Relaxed surfaces of Cd5SeS4 (Cmc21)

Miller indices refer to the conventional cell with roughly a = 20.9 Å, b = 7.2 Å, c = 6.8 Å. A slab's termination, or an adsorbate's site, needn't be the most stable one. Unless it was free, the lattice is the bulk crystal's, which may come from another functional.

A (100) slab (10 Cd, 8 S and 2 Se atoms), relaxed in r2SCAN+rVV10:
20
Lattice="6.7984 0 0 0 7.2293 0 0 0 22.8109" pbc="T T F"
S 0.851 2.296 7.061
S 4.25 4.933 7.061
Cd 3.157 2.827 7.684
Cd 6.557 4.403 7.684
Cd 0.077 1.16 9.161
Cd 3.476 6.069 9.161
S 4.316 1.237 9.253
S 0.917 5.992 9.253
Se 0.91 2.338 11.405
Cd 3.571 2.342 11.405
Cd 0.172 4.888 11.405
Se 4.31 4.892 11.405
S 4.316 1.237 13.558
S 0.917 5.992 13.558
Cd 0.077 1.16 13.65
Cd 3.476 6.069 13.65
Cd 3.157 2.827 15.127
Cd 6.557 4.403 15.127
S 0.851 2.296 15.75
S 4.25 4.933 15.75

A (110) slab (20 Cd, 16 S and 4 Se atoms), relaxed in r2SCAN+rVV10 with the first 16 atoms held:
40
Lattice="6.7984 0 0 0 11.0533 0 0 0 27.1242" pbc="T T F"
S 4.249 2.415 11.286
Cd 6.785 2.443 11.258
Cd 3.379 4.743 11.783
S 0.841 4.774 11.757
S 4.249 9.423 12.686
Cd 6.785 9.383 12.681
Cd 3.502 0.76 13.049
Se 0.859 0.779 13.102
Cd 6.779 5.518 14.022
S 4.24 5.558 14.023
S 0.841 7.86 14.514
Cd 3.379 7.899 14.515
Se 4.258 1.586 15.435
Cd 0.103 1.604 15.488
S 0.85 3.994 15.851
Cd 3.386 4.034 15.856
S 4.151 3.114 7.125
S 0.778 5.679 7.611
Cd 6.47 3.5 7.766
Cd 3.096 5.08 8.131
Se 4.139 10.152 8.302
Cd 3.469 1.534 8.976
S 0.866 1.639 9.001
Cd 6.525 10.472 9.099
Cd 6.791 6.342 9.899
S 4.232 6.326 9.991
S 0.857 8.682 10.414
Cd 3.423 8.737 10.366
Cd 0.008 8.596 16.82
S 4.245 8.654 16.769
S 0.838 10.995 17.246
Cd 3.393 10.985 17.342
S 4.264 4.74 18.146
Cd 3.057 6.918 18.105
Cd 0.065 4.853 18.166
S 0.743 7.198 18.75
Cd 6.504 1.21 19.09
Cd 3.133 2.844 19.386
S 4.176 0.636 19.614
Se 0.744 3.281 20.171

A (310) slab (30 Cd, 24 S and 6 Se atoms), relaxed in r2SCAN+rVV10:
60
Lattice="6.7984 0 0 0 15.0566 0 0 0 29.1852" pbc="T T F"
S 0.794 5.284 7.083
Se 4.198 2.674 7.745
Cd 3.107 4.992 7.82
S 0.803 9.376 8.031
Cd 6.589 3.414 8.308
Cd 0.072 7.087 8.686
Cd 3.07 9.106 8.831
S 4.296 6.936 8.907
S 0.789 13.366 9.057
Cd 0.084 11.05 9.753
Cd 3.086 13.177 9.796
S 4.299 10.994 9.928
Cd 3.43 2.245 10.209
S 0.87 2.273 10.27
Cd 0.036 14.965 10.811
S 4.279 15.017 10.97
Se 0.908 6.354 11.154
Cd 3.559 6.278 11.278
S 4.304 3.955 11.92
Cd 0.057 3.982 11.962
S 0.916 10.485 12.144
Cd 3.458 10.485 12.301
Cd 0.199 8.18 12.913
Se 4.343 8.113 12.989
S 0.893 14.529 13.199
Cd 3.433 14.511 13.319
Cd 0.062 12.211 13.785
S 4.32 12.205 13.931
S 0.915 3.45 14.27
Cd 3.458 3.502 14.27
Cd 0.059 1.142 14.915
S 4.314 1.193 14.915
S 0.921 7.495 15.254
Cd 3.461 7.488 15.4
Cd 0.034 5.189 15.866
S 4.292 5.171 15.987
Se 0.944 11.587 16.197
Cd 3.598 11.52 16.273
Cd 0.058 9.214 16.884
S 4.316 9.215 17.041
Cd 3.457 0.661 17.223
S 0.905 0.688 17.265
Cd 0.16 13.422 17.907
Se 4.307 13.346 18.032
S 0.88 4.683 18.215
Cd 3.435 4.735 18.374
S 4.269 2.37 18.915
Cd 0.03 2.398 18.976
S 0.9 8.706 19.257
Cd 6.485 6.523 19.389
Cd 3.484 8.65 19.432
S 4.188 6.334 20.128
S 0.897 12.764 20.278
Cd 6.469 10.594 20.354
Cd 3.472 12.613 20.499
Cd 3.189 1.229 20.877
S 4.202 10.324 21.155
Se 0.798 1.97 21.44
Cd 6.506 14.707 21.365
S 4.194 14.416 22.102

A (510) slab (30 Cd, 24 S and 6 Se atoms), relaxed in r2SCAN+rVV10:
60
Lattice="6.7984 0 0 0 20.8747 0 0 0 22.9485" pbc="T T F"
Se 0.767 18.75 6.873
S 0.801 2.126 6.974
S 0.819 6.337 7.044
S 0.797 10.452 7.109
S 0.804 14.574 7.098
Cd 3.065 2.194 7.802
Cd 3.109 18.695 7.812
Cd 3.07 6.321 7.919
Cd 3.064 10.46 7.931
Cd 3.065 14.574 7.936
Cd 0.226 0.039 8.246
Cd 0.087 4.217 8.153
Cd 0.091 8.371 8.32
Cd 0.088 12.518 8.338
Cd 0.093 16.659 8.3
Se 4.339 0.024 8.471
S 4.326 4.234 8.488
S 4.315 8.39 8.571
S 4.311 12.516 8.615
S 4.313 16.645 8.575
Se 0.967 4.166 10.712
S 0.947 20.846 10.736
S 0.955 8.41 10.773
S 0.937 12.549 10.795
S 0.934 16.693 10.756
Cd 3.615 4.123 10.959
Cd 3.496 8.434 11.009
Cd 3.478 16.702 11.009
Cd 3.485 20.859 10.995
Cd 3.478 12.551 11.054
Cd 0.097 2.02 11.94
Cd 0.079 14.626 11.939
Cd 0.079 18.778 11.894
Cd 0.216 6.331 11.989
Cd 0.085 10.469 11.953
S 4.354 2.044 12.175
Se 4.366 6.288 12.237
S 4.346 10.482 12.213
S 4.333 14.636 12.192
S 4.337 18.78 12.153
S 0.912 18.813 14.334
S 0.915 2.064 14.378
S 0.914 14.683 14.374
S 0.927 6.22 14.46
Se 0.94 10.43 14.478
Cd 3.491 2.083 14.629
Cd 3.493 14.67 14.649
Cd 3.487 18.811 14.611
Cd 3.625 10.415 14.702
Cd 3.487 6.237 14.796
Cd 6.469 4.133 15.029
Cd 6.464 16.754 15.012
Cd 6.463 20.868 15.018
Cd 6.465 8.26 15.147
Cd 6.508 12.633 15.137
S 4.196 0.001 15.839
S 4.218 4.116 15.905
S 4.203 16.754 15.851
S 4.2 8.328 15.975
Se 4.167 12.579 16.075

A (010) slab (30 Cd, 24 S and 6 Se atoms), relaxed in r2SCAN+rVV10:
60
Lattice="6.7984 0 0 0 20.891 0 0 0 22.8602" pbc="T T F"
Se 4.183 0 6.879
S 4.198 4.201 7.043
S 4.205 8.298 6.958
S 4.205 12.593 6.958
S 4.198 16.69 7.043
Cd 6.465 8.27 7.806
Cd 6.465 12.621 7.806
Cd 6.515 0 7.852
Cd 6.467 4.166 7.862
Cd 6.467 16.725 7.862
Cd 3.613 10.446 8.091
Cd 3.496 2.119 8.252
Cd 3.485 6.276 8.262
Cd 3.485 14.615 8.262
Cd 3.496 18.772 8.252
Se 0.951 10.446 8.425
S 0.917 2.1 8.507
S 0.911 6.235 8.536
S 0.911 14.656 8.536
S 0.917 18.791 8.507
S 4.347 2.111 10.706
S 4.338 6.246 10.721
Se 4.357 10.446 10.692
S 4.338 14.645 10.721
S 4.347 18.78 10.706
Cd 0.091 2.148 10.941
Cd 0.091 18.743 10.941
Cd 0.084 6.276 10.976
Cd 0.196 10.446 10.988
Cd 0.084 14.615 10.976
Cd 3.595 0 11.872
Cd 3.483 4.17 11.884
Cd 3.49 8.298 11.919
Cd 3.49 12.594 11.919
Cd 3.483 16.721 11.884
S 0.939 4.199 12.139
S 0.939 16.692 12.139
Se 0.958 0 12.168
S 0.947 8.335 12.154
S 0.947 12.556 12.154
S 4.31 4.211 14.324
S 4.31 16.68 14.324
Se 4.35 0 14.435
S 4.316 8.346 14.353
S 4.316 12.545 14.353
Cd 0.086 4.17 14.599
Cd 0.096 8.327 14.608
Cd 0.096 12.564 14.608
Cd 0.086 16.721 14.599
Cd 0.214 0 14.769
Cd 3.067 6.279 14.998
Cd 3.115 10.446 15.008
Cd 3.067 14.612 14.998
Cd 3.065 2.175 15.054
Cd 3.065 18.716 15.054
S 0.799 6.244 15.817
S 0.799 14.647 15.817
S 0.806 2.147 15.902
S 0.806 18.744 15.902
Se 0.784 10.446 15.981

A (530) slab (50 Cd, 40 S and 10 Se atoms), relaxed in r2SCAN+rVV10:
100
Lattice="6.7984 0 0 0 36.1749 0 0 0 22.8778" pbc="T T F"
Se 4.234 9.47 7.029
S 4.244 24.053 7.043
Se 0.822 33.947 6.964
S 0.838 19.333 7.133
S 0.865 26.745 7.147
S 4.261 31.153 7.134
S 4.241 2.344 7.162
S 0.843 4.974 7.167
S 0.854 12.198 7.151
S 4.239 16.674 7.192
Cd 6.548 24.62 7.624
Cd 3.203 33.306 7.625
Cd 6.563 2.845 7.742
Cd 3.179 11.694 7.748
Cd 3.151 18.805 7.725
Cd 3.167 26.149 7.732
Cd 6.576 31.728 7.712
Cd 3.162 4.465 7.756
Cd 6.62 10.051 7.751
Cd 6.553 17.226 7.755
Cd 3.593 22.851 9.149
Se 0.927 22.923 9.237
S 0.914 1.28 9.341
Cd 3.475 1.277 9.305
Cd 0.081 6.057 9.303
Cd 3.49 8.41 9.31
Cd 0.084 13.31 9.261
Cd 0.072 20.418 9.269
S 4.305 20.411 9.287
S 4.318 27.727 9.325
Cd 0.087 27.785 9.301
Cd 3.489 30.138 9.297
S 0.919 30.195 9.344
Se 4.331 34.949 9.324
Cd 0.207 35.001 9.292
S 4.314 5.997 9.382
S 0.921 8.459 9.357
S 4.322 13.231 9.369
Cd 3.482 15.635 9.357
S 0.913 15.71 9.396
Cd 0.066 2.475 11.412
S 0.904 4.886 11.436
S 4.314 9.558 11.447
S 0.895 19.3 11.425
Cd 3.456 19.298 11.401
Se 4.318 24.085 11.4
Cd 0.178 24.178 11.423
S 0.915 26.617 11.431
Cd 3.47 26.596 11.42
S 4.303 31.289 11.441
Cd 0.062 31.361 11.42
S 0.91 33.769 11.426
S 4.309 2.406 11.452
Cd 3.461 4.814 11.457
Cd 0.071 9.579 11.458
Cd 3.577 11.997 11.454
Se 0.919 12.09 11.478
Cd 0.056 16.877 11.476
S 4.294 16.875 11.453
Cd 3.466 33.7 11.465
S 4.319 5.98 13.534
Cd 0.082 20.54 13.521
S 4.312 20.465 13.482
S 0.923 22.944 13.509
S 4.321 27.716 13.52
S 0.914 30.178 13.495
S 4.313 34.895 13.537
Se 0.932 1.226 13.554
Cd 3.606 1.173 13.586
Cd 0.089 6.037 13.581
S 0.919 8.448 13.552
Cd 3.486 8.39 13.576
Se 4.326 13.252 13.641
S 0.906 15.764 13.591
Cd 3.471 15.757 13.609
Cd 3.483 22.865 13.617
Cd 0.091 27.765 13.568
Cd 3.48 30.118 13.575
Cd 0.076 34.898 13.573
Cd 0.194 13.324 13.729
Cd 6.566 10.026 15.145
Cd 3.154 18.949 15.123
Cd 6.578 24.481 15.129
Cd 3.22 26.124 15.127
Cd 6.561 31.71 15.122
Cd 3.164 33.33 15.136
Cd 3.176 4.447 15.166
Cd 6.55 17.37 15.153
Cd 6.602 2.869 15.252
Cd 3.149 11.555 15.254
S 0.862 5.022 15.744
S 4.264 9.43 15.731
S 4.238 16.842 15.745
S 0.84 19.501 15.686
S 4.253 23.977 15.727
S 4.242 31.201 15.71
S 0.841 33.831 15.716
S 0.845 12.122 15.835
Se 0.834 26.705 15.849
Se 4.221 2.228 15.914
